Relaxed structures: amorphous W67Co33

A learned potential made each cell by melting and quenching, and DFT then relaxed it at 0 K.

A cell of the glass, with its volume free (Co32W65), relaxed in r2SCAN:
97
Lattice="11.1669 0 0 0 11.1669 0 0 0 11.1669" pbc="T T T"
W 4.727 6.202 0.102
W 2.194 3.301 0.286
Co 4.913 8.745 0.345
Co 3.295 10.337 0.333
Co 10.205 0.509 0.443
W 0.439 6.901 0.442
Co 9.252 4.71 0.457
Co 9.637 9.446 0.943
Co 2.526 5.583 1.087
Co 5.513 10.934 1.294
W 4.755 3.811 1.483
Co 7.209 9.442 1.461
W 3.408 1.406 1.636
Co 7.292 3.267 1.614
W 8.836 7.032 1.739
W 2.885 8.117 1.737
W 1.338 10.614 1.744
Co 0.798 1.947 1.791
Co 9.67 2.586 1.811
Co 6.748 5.673 1.761
W 0.106 4.638 1.943
W 7.936 0.628 1.962
W 5.646 7.951 2.419
W 11.107 8.341 2.609
Co 5.751 1.641 2.916
Co 4.32 5.892 2.866
W 10.445 0.154 3.082
W 2.27 3.778 3.125
W 8.874 4.693 3.142
W 3.878 10.292 3.107
W 1.744 6.546 3.435
W 8.566 9.202 3.352
Co 8.111 2.411 3.763
W 6.231 4.167 3.823
Co 1.745 9.222 3.877
W 1.923 0.987 3.986
W 6.298 10.573 4.04
W 10.78 2.647 4.141
Co 4.172 2.94 4.209
W 6.842 6.709 4.298
W 9.843 6.906 4.501
W 3.977 8.029 4.651
W 8.659 0.381 4.943
W 0.476 4.953 5.02
W 10.68 9.498 5.224
W 3.636 5.489 5.311
W 4.348 0.715 5.406
Co 2.07 2.913 5.608
W 6.494 2.258 5.738
W 8.646 4.251 5.814
W 7.784 8.943 5.793
W 0.074 0.805 6.03
W 1.188 7.476 6.014
W 2.455 10.066 6.042
Co 6.271 4.974 6.218
Co 8.136 6.582 6.302
Co 5.747 7.332 6.522
Co 6.787 11.077 6.607
Co 8.963 2.054 6.763
W 4.212 3.31 6.809
W 4.914 9.647 6.967
W 0.029 3.255 7.098
Co 9.223 10.713 7.204
W 10.431 5.733 7.34
Co 3.261 7.533 7.344
W 9.811 8.176 7.404
W 2.336 1.125 7.527
W 2.092 5.105 7.488
W 0.571 10.002 7.947
W 4.996 1.168 8.157
W 4.781 5.572 8.15
W 6.724 3.407 8.266
W 7.411 6.208 8.42
W 7.459 9.138 8.486
W 7.664 0.916 8.637
W 10.459 1.296 8.78
W 0.986 7.465 8.815
W 9.187 3.955 8.941
Co 1.851 2.999 9.03
W 2.954 9.937 9.005
W 5.035 7.922 9.127
W 9.804 9.892 9.679
W 4.343 3.532 9.784
Co 2.734 5.666 9.79
W 0.335 4.917 9.867
W 5.498 10.449 9.914
W 9.442 6.811 9.972
Co 3.523 1.223 10.119
W 1.284 0.682 10.431
Co 2.842 7.91 10.508
W 6.836 4.687 10.624
W 8.507 2.242 10.808
Co 0.855 9.323 10.823
Co 7.835 10.84 10.82
Co 10.936 2.798 10.859
W 7.211 7.842 10.891
W 5.917 1.779 11.101

A cell of the glass, with its volume free (Co34W69), relaxed in r2SCAN:
103
Lattice="11.3965 0 0 0 11.3965 0 0 0 11.3965" pbc="T T T"
Co 10.401 3.741 0.166
W 1.63 7.095 0.173
Co 4.636 8.783 0.624
W 10.254 6.214 0.749
Co 11.105 8.798 0.683
W 0.408 11.256 0.672
Co 5.515 4.708 0.804
W 4.181 2.086 0.945
W 8.099 4.444 0.859
Co 8.473 1.956 1.147
W 6.55 7.177 1.318
Co 6.371 0.806 1.548
W 1.229 4.727 1.488
W 2.286 9.358 1.538
W 9.362 10.822 1.505
Co 4.203 10.926 1.648
W 6.894 9.858 1.836
W 11.122 2.226 1.906
W 3.543 6.638 1.934
W 9.188 8.105 2.209
Co 3.624 4.047 2.303
W 2.275 1.117 2.44
W 6.334 3.046 2.614
W 0.628 7.158 2.724
Co 10.687 4.948 3.129
W 8.084 5.623 3.137
W 0.173 9.777 3.139
W 4.689 8.903 3.169
W 9.116 3.122 3.366
W 7.996 0.739 3.498
W 5.45 5.643 3.547
W 4.951 0.545 3.633
W 1.574 3.341 3.691
Co 7.183 7.993 3.799
Co 2.813 10.595 3.782
Co 9.146 9.859 3.992
W 10.922 0.847 4.103
Co 3.015 5.55 4.263
Co 9.568 7.075 4.428
W 4.348 3.051 4.466
W 2.365 8.182 4.507
W 6.602 10.145 4.833
W 7.098 3.843 5.088
W 0.54 5.941 5.197
Co 10.97 8.539 5.286
W 2.26 1.381 5.392
Co 6.445 1.377 5.4
Co 9.389 4.853 5.414
W 4.902 7.59 5.439
Co 9.056 2.272 5.614
W 11.364 3.322 5.7
W 1.133 10.41 5.659
W 7.277 6.52 5.778
W 4.227 10.55 5.913
W 8.913 11.372 6.038
Co 2.503 3.875 6.128
W 8.459 8.794 6.224
W 5.024 4.7 6.458
W 2.855 6.278 6.653
W 11.192 1.072 6.96
W 4.4 1.918 7.144
W 9.994 6.708 7.059
W 1.021 8.073 7.242
Co 3.439 8.752 7.298
Co 6.048 8.902 7.369
W 7.241 2.459 7.452
Co 9.648 3.611 7.529
W 6.712 11.244 7.523
W 7.59 5.002 7.849
W 0.57 5.075 7.793
W 10.726 9.954 7.857
W 2.257 11.19 7.931
W 1.723 2.504 8.133
W 5.282 6.734 8.192
Co 3.306 4.396 8.452
Co 8.002 7.473 8.452
Co 4.561 11.019 8.547
Co 8.331 9.789 8.646
W 9.273 0.818 8.743
W 2.372 6.738 9.172
Co 6.069 1.494 9.297
Co 10.942 2.896 9.278
Co 0.409 0.538 9.446
W 5.505 3.951 9.394
Co 3.725 2.044 9.643
W 9.622 5.331 9.626
W 10.986 7.49 9.644
W 3.659 9.035 9.731
W 8.303 3.022 9.957
W 1.131 9.492 10.012
W 6.288 8.843 10.068
Co 0.749 4.948 10.277
W 7.154 6.019 10.348
Co 10.136 10.292 10.33
W 4.565 6.595 10.777
W 7.799 11.354 10.762
W 2.705 0.105 10.908
W 5.262 11.232 10.927
Co 10.129 1.368 11.045
W 8.669 8.443 11.028
W 1.328 2.427 11.08
W 3.15 4.391 11.052
Co 6.396 2.554 11.377

A cell of the glass, with its volume free (Co32W65), relaxed in r2SCAN:
97
Lattice="11.1756 0 0 0 11.1756 0 0 0 11.1756" pbc="T T T"
W 9.249 6.825 0.067
W 6.474 2.818 0.244
W 0.98 8.181 0.201
Co 5.035 9.565 0.442
W 0.956 3.841 0.476
W 9.263 3.95 0.503
W 9.486 9.673 0.46
W 3.619 3.05 0.821
Co 7.103 8.391 0.836
W 7.165 5.523 1.148
W 2.691 5.957 1.118
W 8.84 1.003 1.313
W 5.097 7.145 1.357
W 0.716 10.691 1.573
W 11.007 5.844 1.936
W 2.789 8.731 1.943
W 3.713 0.018 1.956
W 1.518 1.951 2.185
Co 5.799 1.549 2.258
Co 10.93 8.325 2.319
W 6.907 10.413 2.295
W 5.217 4.272 2.603
W 7.933 3.04 2.675
Co 10.543 3.436 2.713
W 8.436 7.801 2.717
Co 8.797 5.386 2.999
W 2.118 4.464 3.139
Co 5.403 8.76 3.143
W 9.437 10.143 3.205
Co 3.669 2.437 3.476
W 10.65 1.152 3.644
Co 6.505 6.38 3.597
W 3.816 6.573 3.645
W 1.144 7.098 3.926
Co 2.287 0.559 4.107
W 7.618 0.946 4.294
W 0.78 9.879 4.269
W 4.91 0.105 4.377
Co 1.104 2.859 4.607
W 3.38 9.076 4.575
W 10.56 4.99 4.667
Co 5.665 2.451 4.774
W 7.404 4.172 4.915
Co 10.149 8.262 4.881
W 7.296 9.291 4.932
Co 9.668 2.659 5.258
W 4.7 4.794 5.335
Co 5.368 7.397 5.418
W 8.219 6.677 5.468
W 2.164 5.421 5.762
W 9.482 11.08 5.838
W 3.175 2.224 5.947
Co 0.652 0.958 5.978
Co 1.624 8.026 6.198
Co 5.28 9.728 6.306
Co 7.642 1.923 6.632
W 2.918 10.679 6.637
Co 5.243 0.898 6.734
W 0.551 3.788 6.846
W 10.698 6.547 6.81
Co 6.553 5.593 6.912
W 0.234 9.675 7.017
W 8.809 4.253 7.138
W 8.915 8.787 7.135
W 5.703 3.32 7.285
W 3.727 7.986 7.289
Co 3.203 4.005 7.638
W 6.394 8.01 7.58
W 10.221 1.948 7.742
W 7.235 10.857 7.681
W 1.712 6.266 8.315
W 1.108 0.523 8.515
W 4.701 5.754 8.522
W 8.44 6.548 8.474
W 3.602 1.31 8.643
Co 1.933 8.953 8.734
W 4.945 10.151 8.917
Co 6.084 1.557 8.978
W 9.511 10.861 9.052
W 1.558 3.041 9.168
W 10.322 4.606 9.25
W 10.637 8.046 9.216
W 8.37 2.225 9.541
Co 4.594 3.328 9.63
W 7.166 4.615 9.641
W 7.771 8.879 9.744
Co 2.843 4.901 10.085
Co 6.342 6.933 10.139
W 3.651 7.563 10.252
Co 0.375 10.327 10.314
Co 0.685 5.986 10.557
W 2.864 10.21 10.612
W 6.985 0.001 10.786
W 10.776 1.726 10.753
Co 4.666 0.948 10.949
Co 2.072 1.216 11.029
Co 4.935 5.124 11.131

A cell of the glass, with its volume free (Co34W69), relaxed in r2SCAN:
103
Lattice="11.3952 0 0 0 11.3952 0 0 0 11.3952" pbc="T T T"
W 3.434 4.681 0.048
Co 10.23 6.232 0.11
W 1.579 11.115 0.122
W 1.19 6.32 0.199
W 0.66 2.966 0.482
W 11.101 8.938 0.533
W 7.953 1.298 0.637
Co 9.684 3.814 0.625
W 3.236 2.205 0.713
W 6.033 3.48 0.733
W 7.941 5.608 1.021
Co 7.076 8.263 1.231
W 2.312 8.666 1.277
W 10.763 0.517 1.398
Co 8.722 10.093 1.396
W 5.427 6.152 1.463
Co 6.347 10.794 1.871
W 3.538 11.179 2.023
Co 2.806 6.394 2.135
W 9.22 7.547 2.22
Co 8.099 3.176 2.268
W 4.934 8.613 2.301
W 11.027 5.554 2.39
Co 1.405 1.361 2.48
W 5.766 1.704 2.63
Co 1.096 10.294 2.621
W 1.65 4.009 2.656
W 4.182 3.958 2.693
Co 0.568 7.783 2.826
W 8.783 0.743 3.128
W 10.482 2.831 3.111
W 10.262 9.633 3.299
W 6.523 4.586 3.49
Co 7.098 6.99 3.486
Co 8.909 5.174 3.553
Co 3.43 1.877 3.715
W 7.517 9.524 3.66
W 2.921 8.686 3.919
W 4.302 6.252 4.028
Co 11.18 0.363 4.158
W 4.922 10.8 4.157
W 1.489 6.062 4.446
Co 7.001 0.559 4.555
W 2.246 11.321 4.586
Co 10.152 7.166 4.729
W 1.102 2.441 4.978
W 7.953 3.046 4.966
Co 3.319 3.986 5.049
W 5.543 8.191 5.066
W 0.76 8.916 5.231
W 10.594 4.458 5.278
W 5.301 2.253 5.423
Co 9.972 1.803 5.645
W 9.216 10.722 5.616
W 7.996 5.832 5.877
Co 8.064 8.326 5.862
W 5.486 5.071 6.069
W 6.409 10.405 6.353
Co 0.579 6.769 6.55
W 3.236 7.104 6.469
W 3.596 9.817 6.51
Co 7.588 1.212 6.712
W 0.571 11.264 6.747
W 1.813 4.6 6.92
W 2.569 1.569 7.111
W 10.26 8.739 7.09
Co 4.051 3.39 7.369
Co 6.46 3.212 7.526
W 5.984 7.743 7.527
W 0.02 2.736 7.557
W 10.163 5.718 7.588
Co 5.061 1.117 7.716
W 8.868 3.416 7.662
Co 1.441 8.635 7.723
W 9.705 0.583 7.95
Co 6.99 5.354 8.317
Co 8.437 7.334 8.278
W 8.114 9.755 8.38
W 4.358 5.615 8.593
Co 3.773 8.308 8.76
W 5.362 10.306 8.757
W 2.538 10.591 8.804
W 1.866 6.405 8.943
W 7.289 1.133 9.166
W 11.29 9.899 9.23
W 2.314 3.498 9.383
Co 10.987 7.37 9.465
W 0.724 1.255 9.625
W 5.034 3.026 9.604
W 11.249 4.523 9.689
Co 3.396 1.086 9.8
Co 8.733 5.524 9.898
W 9.725 2.32 10.103
Co 7.528 3.488 10.093
W 6.334 7.716 10.108
Co 1.779 8.614 10.246
Co 5.975 5.327 10.528
W 9.557 11.103 10.587
W 8.882 8.209 10.763
W 3.844 7.165 10.987
W 4.183 9.819 11.047
W 7.017 10.235 10.959
W 5.314 0.849 11.27

A cell of the glass, with its volume free (Co32W65), relaxed in r2SCAN:
97
Lattice="11.1727 0 0 0 11.1727 0 0 0 11.1727" pbc="T T T"
W 4.201 9.27 0.099
Co 3.557 0.599 0.314
W 10.886 6.294 0.482
W 0.136 3.706 0.583
W 2.043 7.695 0.616
W 6.959 6.355 0.721
W 7.078 3.321 0.776
Co 2.815 3.019 1.039
W 1.384 10.409 0.965
W 7.016 9.153 1.209
W 4.846 4.537 1.379
W 9.749 10.426 1.529
Co 0.1 1.233 1.667
Co 5.024 1.946 1.763
Co 9.082 7.632 1.833
W 7.388 0.622 1.862
W 2.291 5.276 1.92
W 4.46 7.513 2.021
W 8.81 4.958 2.141
Co 9.531 2.609 2.243
Co 0.171 8.351 2.259
W 4.877 10.529 2.396
W 2.572 1.045 2.535
Co 2.752 9.372 2.691
Co 0.881 3.252 2.852
Co 6.572 5.201 3.132
W 10.985 5.922 3.131
W 6.706 7.724 3.366
W 7.322 2.691 3.503
W 3.487 3.261 3.528
W 0.566 10.43 3.574
W 2.01 7.304 3.65
W 4.24 5.799 3.94
W 9.12 9.216 3.879
W 9.441 0.827 4.119
W 6.912 10.738 4.235
W 5.092 1.359 4.417
W 10.033 3.596 4.636
W 8.771 6.529 4.645
Co 3.135 10.99 4.614
W 4.533 8.811 4.667
W 0.883 1.653 4.764
W 1.654 4.717 4.778
Co 11.061 8.094 4.79
Co 5.678 3.732 5.045
Co 7.857 4.453 5.182
Co 1.982 9.091 5.178
W 6.025 6.215 5.76
Co 7.068 8.626 5.755
W 7.562 1.958 6.086
W 11.114 6.058 6.137
W 11.046 10.381 6.104
W 3.154 7.027 6.212
W 3.658 4.224 6.278
Co 8.474 10.693 6.259
W 2.966 1.504 6.355
Co 10.097 1.742 6.432
W 9.305 8.198 6.643
W 5.508 10.827 6.563
W 0.764 3.447 6.938
W 3.001 9.911 7.146
Co 6.711 4.37 7.206
Co 0.94 8.175 7.158
W 9.243 4.257 7.282
W 5.307 8.194 7.415
W 5.233 2.519 7.485
Co 2.002 5.612 7.773
W 0.933 0.774 8.015
W 7.383 6.606 8.052
Co 7.499 9.373 8.172
Co 9.858 6.563 8.332
W 9.179 0.612 8.374
W 4.562 5.469 8.443
Co 2.705 3.2 8.541
W 10.386 9.476 8.66
W 6.542 0.705 8.807
W 3.722 0.769 8.885
W 3.256 7.678 9.045
Co 0.198 4.897 9.145
Co 5.039 9.865 9.117
W 10.568 2.696 9.154
W 7.605 3.027 9.166
W 0.726 7.273 9.422
W 1.913 9.903 9.627
Co 6.032 7.74 9.941
Co 6.268 4.94 9.998
W 2.342 4.932 10.341
W 9.011 4.925 10.271
W 8.638 7.687 10.29
Co 10.862 0.145 10.423
W 4.613 2.86 10.391
W 1.65 1.765 10.522
W 8.26 10.335 10.453
Co 4.294 6.351 11.001
Co 5.833 0.311 11.114
W 9.061 1.754 11.104
Co 10.763 8.857 11.103

A cell of the glass, with its volume free (Co34W69), relaxed in r2SCAN:
103
Lattice="11.4058 0 0 0 11.4058 0 0 0 11.4058" pbc="T T T"
Co 6.636 7.18 0.14
W 3.96 3.67 0.2
W 8.996 6.396 0.178
W 5.68 10.882 0.278
W 6.49 4.627 0.418
W 3.007 0.584 0.49
W 7.645 1.959 0.479
Co 0.555 0.532 0.614
W 3.514 9.252 0.734
W 4.213 6.553 0.958
W 10.509 9.098 1.035
Co 11.404 5.249 1.092
Co 5.288 1.807 1.164
W 1.481 7.439 1.214
W 9.111 4.216 1.587
W 7.962 8.918 1.604
W 9.866 0.076 1.978
W 2.332 4.802 1.98
W 0.225 2.687 2.07
W 1.382 10.123 2.101
W 7.067 6.123 2.383
W 5.535 8.799 2.359
W 7.155 0.238 2.513
Co 4.846 4.693 2.589
W 3.512 2.439 2.682
W 9.74 6.809 2.815
Co 1.693 0.885 2.864
W 4.168 11.094 2.876
W 6.774 3.249 2.963
W 9.18 2.259 3.265
W 3.024 8.164 3.342
Co 4.993 6.806 3.545
Co 0.301 8.567 3.535
W 0.888 6.212 3.643
Co 10.753 4.402 3.658
W 9.402 9.481 3.755
W 1.537 3.173 4.392
W 7.343 7.707 4.401
Co 6.733 10.119 4.36
Co 1.972 10.259 4.404
Co 5.721 1.01 4.468
W 8.619 4.877 4.646
W 0.133 0.677 4.67
W 3.233 5.505 4.848
W 4.781 3.302 4.901
Co 6.207 5.275 4.88
W 8.959 0.341 5.135
W 4.272 9.797 5.206
W 3.162 1.127 5.254
Co 7.414 2.529 5.332
W 10.126 7.107 5.476
Co 4.746 7.294 5.814
W 1.83 7.84 5.775
W 11.14 9.6 5.77
W 10.209 2.821 5.91
W 0.665 5.041 6.047
Co 8.429 9.391 6.234
Co 2.892 3.544 6.549
W 6.805 0.001 6.613
Co 6.146 9.045 6.645
Co 0.989 1.924 6.749
W 7.609 6.753 6.813
W 1.985 10.873 6.818
Co 7.386 4.115 7.094
W 5.34 2.174 7.204
W 5.162 5.061 7.22
Co 4.521 11.107 7.344
Co 3.44 8.822 7.398
W 10.597 0.215 7.453
W 9.712 4.743 7.599
W 2.863 6.053 7.705
W 8.352 1.927 7.762
Co 3.021 1.467 7.877
W 9.896 8.703 8.047
W 0.38 6.601 8.139
W 0.947 3.841 8.384
W 5.176 7.576 8.38
W 0.979 9.312 8.508
Co 8.426 10.695 8.488
Co 7.453 8.459 8.679
Co 10.605 2.282 8.856
W 3.473 3.642 8.967
Co 9.368 6.596 9.059
Co 6.051 10.309 9.055
W 7.091 5.904 9.336
W 1.269 0.713 9.377
W 6.046 3.449 9.502
W 3.494 10.318 9.527
Co 7.001 1.053 9.555
W 4.544 1.258 9.847
W 8.602 3.777 9.976
Co 4.624 5.749 10.028
W 2.797 7.77 9.95
W 10.543 10.678 10.133
Co 10.827 4.82 10.198
W 11.269 7.618 10.449
Co 8.792 8.603 10.487
W 1.947 5.469 10.568
Co 5.282 8.577 10.594
Co 1.336 9.832 11.002
W 1.452 2.905 11.103
W 8.181 10.874 11.106
W 10.184 2.066 11.247
